Relaxed structures: P63/mmc Ru(0001) on Pm-3m ScAl3(111)

13 cells of Ru(0001) on 3 of ScAl3(111), with [2-750] along [1-21]; the film is strained by +2.7% and +2.7% in the plane and −1.2% along its normal. The learned potential PET-MAD placed the film on the substrate, for up to three pairs of terminations. DFT then relaxed up to 6 Å on each side of the interface, with the rest of the substrate held and the rest of the film rigid, and the same atoms of each slab alone.

The interface (Al45Ru78Sc15), relaxed in r2SCAN+rVV10:
138
Lattice="0 9.9926 0 -8.6538 -4.9963 0 0 0 35.84" pbc="T T F"
Al -7.195 -4.149 6.869
Al -5.771 -1.688 6.871
Al -7.231 0.847 6.871
Al -4.311 0.848 6.869
Al -1.462 0.847 6.871
Al -2.887 3.308 6.871
Al -4.347 5.843 6.871
Al -1.426 5.844 6.869
Al -0.002 8.304 6.871
Sc -2.889 -1.661 6.956
Sc -5.774 3.335 6.956
Sc -0.005 3.335 6.956
Al -7.203 -2.502 9.272
Al -4.34 -2.502 9.271
Sc -5.772 0.001 9.334
Al -2.888 0.013 9.27
Sc -0.003 0.001 9.334
Al -7.224 2.494 9.271
Al -4.318 2.494 9.272
Al -1.455 2.494 9.271
Al -5.772 5.01 9.27
Sc -2.888 4.997 9.334
Al -0.003 5.01 9.27
Al -1.434 7.49 9.272
Sc -5.769 -3.331 11.651
Al -7.212 -0.833 11.651
Al -4.327 -0.833 11.651
Al -1.442 -0.833 11.651
Al -5.769 1.665 11.651
Sc -2.885 1.665 11.651
Al 0 1.665 11.651
Al -7.212 4.164 11.651
Al -4.327 4.164 11.651
Al -1.442 4.164 11.651
Al -2.885 6.662 11.651
Sc 0 6.662 11.651
Al -5.78 -1.691 13.998
Sc -2.926 -1.669 14.02
Sc -8.633 -1.626 14.017
Al -4.302 0.839 13.996
Al -7.226 0.854 14.003
Al -1.439 0.859 14.02
Sc -5.745 3.293 14.017
Al -2.855 3.337 14.005
Al -7.19 5.811 14.008
Al -4.343 5.798 14.012
Al -1.465 5.856 14.007
Al -0.025 8.316 14.013
Sc -5.763 -0.005 16.289
Sc -8.64 4.992 16.326
Sc -2.885 4.993 16.338
Al -4.538 -2.612 16.423
Al -8.646 0.248 16.409
Al -4.102 2.357 16.417
Al -7.202 -2.506 16.48
Al -2.863 -0.003 16.483
Al -7.227 2.493 16.483
Al -1.195 2.609 16.451
Al -5.781 4.714 16.466
Al -1.647 7.637 16.459
Ru -8.224 -3.451 18.589
Ru -6.126 -1.542 18.574
Ru -1.508 -0.435 18.588
Ru -4.221 0.418 18.581
Ru -6.862 1.099 18.579
Ru -2.293 2.29 18.59
Ru -4.864 3.138 18.623
Ru -7.475 3.87 18.592
Ru -0.219 4.165 18.61
Ru -5.455 5.851 18.586
Ru -0.787 6.816 18.579
Ru -3.451 7.659 18.617
Ru -2.852 4.991 18.799
Ru -6.636 -3.076 20.667
Ru -4.604 -1.15 20.654
Ru -7.29 -0.417 20.654
Ru -2.631 0.743 20.666
Ru -5.316 1.543 20.656
Ru -7.944 2.306 20.669
Ru -0.661 2.657 20.666
Ru -3.331 3.422 20.705
Ru -5.971 4.255 20.669
Ru -8.624 4.987 20.673
Ru -1.256 5.354 20.703
Ru -3.968 6.186 20.709
Ru -1.928 8.051 20.665
Ru -8.182 -3.459 22.747
Ru -6.168 -1.534 22.739
Ru -4.188 0.386 22.739
Ru -6.84 1.145 22.737
Ru -1.511 -0.392 22.75
Ru -2.181 2.292 22.755
Ru -4.872 3.078 22.76
Ru -7.505 3.851 22.751
Ru -0.174 4.201 22.757
Ru -2.846 4.998 22.764
Ru -5.524 5.774 22.756
Ru -0.84 6.924 22.753
Ru -3.494 7.708 22.76
Ru -6.629 -3.086 24.862
Ru -4.632 -1.164 24.862
Ru -7.295 -0.395 24.862
Ru -2.635 0.758 24.862
Ru -5.298 1.526 24.862
Ru -7.96 2.295 24.862
Ru -0.638 2.679 24.862
Ru -3.3 3.448 24.862
Ru -5.963 4.217 24.862
Ru -8.626 4.985 24.862
Ru -1.303 5.37 24.862
Ru -3.966 6.138 24.862
Ru -1.969 8.06 24.862
Ru -8.181 -3.47 26.987
Ru -6.183 -1.549 26.987
Ru -1.524 -0.396 26.987
Ru -4.186 0.373 26.987
Ru -6.849 1.142 26.987
Ru -2.189 2.295 26.987
Ru -4.852 3.063 26.987
Ru -7.515 3.832 26.987
Ru -0.192 4.216 26.987
Ru -2.855 4.985 26.987
Ru -5.518 5.754 26.987
Ru -0.858 6.907 26.987
Ru -3.521 7.675 26.987
Ru -6.628 -3.087 29.009
Ru -4.631 -1.165 29.009
Ru -7.294 -0.396 29.009
Ru -2.634 0.757 29.009
Ru -5.297 1.526 29.009
Ru -7.96 2.294 29.009
Ru -0.637 2.679 29.009
Ru -3.3 3.447 29.009
Ru -5.963 4.216 29.009
Ru -8.625 4.984 29.009
Ru -1.303 5.369 29.009
Ru -3.966 6.137 29.009
Ru -1.969 8.059 29.009

The strained slab of P63/mmc Ru(0001) alone (Ru78), relaxed in r2SCAN+rVV10:
78
Lattice="0 9.9926 0 -8.6538 -4.9963 0 0 0 24" pbc="T T F"
Ru -8.166 -3.472 6.835
Ru -6.169 -1.55 6.835
Ru -1.509 -0.397 6.835
Ru -4.172 0.372 6.835
Ru -6.835 1.14 6.835
Ru -2.175 2.293 6.835
Ru -4.838 3.062 6.835
Ru -7.5 3.831 6.835
Ru -0.178 4.215 6.835
Ru -2.841 4.984 6.835
Ru -5.503 5.752 6.835
Ru -0.844 6.905 6.835
Ru -3.506 7.674 6.835
Ru -6.616 -3.087 8.837
Ru -4.619 -1.166 8.837
Ru -7.282 -0.397 8.837
Ru -2.622 0.756 8.837
Ru -5.284 1.525 8.837
Ru -7.947 2.293 8.837
Ru -0.625 2.678 8.837
Ru -3.287 3.446 8.837
Ru -5.95 4.215 8.837
Ru -8.613 4.984 8.837
Ru -1.29 5.368 8.837
Ru -3.953 6.137 8.837
Ru -1.956 8.058 8.837
Ru -8.16 -3.459 10.936
Ru -6.163 -1.537 10.936
Ru -1.503 -0.384 10.936
Ru -4.166 0.385 10.936
Ru -6.829 1.153 10.936
Ru -2.169 2.306 10.936
Ru -4.832 3.075 10.936
Ru -7.494 3.844 10.936
Ru -0.172 4.228 10.936
Ru -2.835 4.996 10.936
Ru -5.497 5.765 10.936
Ru -0.838 6.918 10.936
Ru -3.5 7.687 10.936
Ru -6.615 -3.087 13.042
Ru -4.618 -1.165 13.042
Ru -7.28 -0.396 13.042
Ru -2.621 0.757 13.042
Ru -5.283 1.525 13.042
Ru -7.946 2.294 13.042
Ru -0.624 2.678 13.042
Ru -3.286 3.447 13.042
Ru -5.949 4.216 13.042
Ru -8.612 4.984 13.042
Ru -1.289 5.369 13.042
Ru -3.952 6.137 13.042
Ru -1.955 8.059 13.042
Ru -8.166 -3.471 15.167
Ru -6.169 -1.55 15.167
Ru -1.51 -0.397 15.167
Ru -4.172 0.372 15.167
Ru -6.835 1.141 15.167
Ru -2.175 2.294 15.167
Ru -4.838 3.062 15.167
Ru -7.501 3.831 15.167
Ru -0.178 4.215 15.167
Ru -2.841 4.984 15.167
Ru -5.504 5.753 15.167
Ru -0.844 6.906 15.167
Ru -3.506 7.674 15.167
Ru -6.614 -3.087 17.19
Ru -4.617 -1.166 17.19
Ru -7.28 -0.397 17.19
Ru -2.62 0.756 17.19
Ru -5.283 1.525 17.19
Ru -7.946 2.293 17.19
Ru -0.623 2.678 17.19
Ru -3.286 3.446 17.19
Ru -5.949 4.215 17.19
Ru -8.611 4.984 17.19
Ru -1.289 5.368 17.19
Ru -3.951 6.136 17.19
Ru -1.954 8.058 17.19
